Relaxed point defects in HfSiO4 (F-43m)

Each is one defect in a periodic cell, named by the atoms that it adds and removes. Nearby atoms may have rearranged, and its site needn't be the most stable one. Unless it was free, the lattice is the bulk crystal's, which may come from another functional.

One O vacancy (Hf10O39Si10), relaxed in r2SCAN:
59
Lattice="4.0984 8.1969 4.0984 -12.2953 0 -4.0984 -16.3938 -12.2953 4.0984" pbc="T T T"
Hf -12.164 0.127 -3.968
O -13.296 -0.995 -2.886
Si -10.468 1.848 -2.275
Si -14.298 -2.025 -2.09
O -9.475 0.963 -1.282
O -11.321 2.856 -1.262
O -15.321 -1.14 -1.186
O -19.382 -5.202 -1.13
O -13.395 -2.96 -1.116
O -7.089 -1.113 -1.123
Hf -8.275 0.013 -0.086
Hf -12.237 4.073 -0.059
Hf -20.48 -4.099 0.032
Hf -12.291 -4.098 0.002
Hf -24.652 -8.221 0.051
O -25.846 -9.441 0.973
O -15.292 1.174 1.021
O -7.179 1.19 1.012
O -11.022 5.232 0.966
O -15.303 -7.059 1.098
O -21.668 -5.233 1.077
O -13.409 -5.214 1.12
O -11.151 -3.019 1.138
O -17.51 -1.105 1.117
O -9.318 -1.113 1.094
O -13.368 3.021 1.122
O -5.223 2.975 1.103
O -2.979 5.209 1.113
O -19.364 -3.012 1.204
O -23.638 -7.041 1.253
Si -6.202 2.035 1.996
Si -14.352 2.071 2.004
Si -18.375 -10.245 2.111
Si -14.352 -6.151 2.05
Si -22.586 -6.119 2.086
Si -18.423 -2.027 2.101
Si -10.226 -2.05 2.056
Si -2.043 6.147 2.052
O -5.293 1.038 2.905
O -13.449 1.089 2.935
O -19.366 -9.314 2.994
O -21.625 -7.076 2.98
O -13.429 -7.107 2.982
O -15.277 -5.208 2.995
O -9.27 -2.948 3.015
O -19.352 -1.074 3.039
O -11.178 -1.112 2.978
O -7.099 2.972 2.971
O -1.098 5.212 2.985
O -17.367 -11.049 3.121
O -23.374 -5.092 3.096
O -17.445 -2.914 3.053
Hf -4.122 -0.003 4.048
Hf -20.5 -8.194 4.095
Hf -16.346 -4.083 4.148
Hf -12.309 0.009 4.076
O -17.5 -5.207 5.216
O -13.393 -1.12 5.218
O -15.16 -3.087 5.329
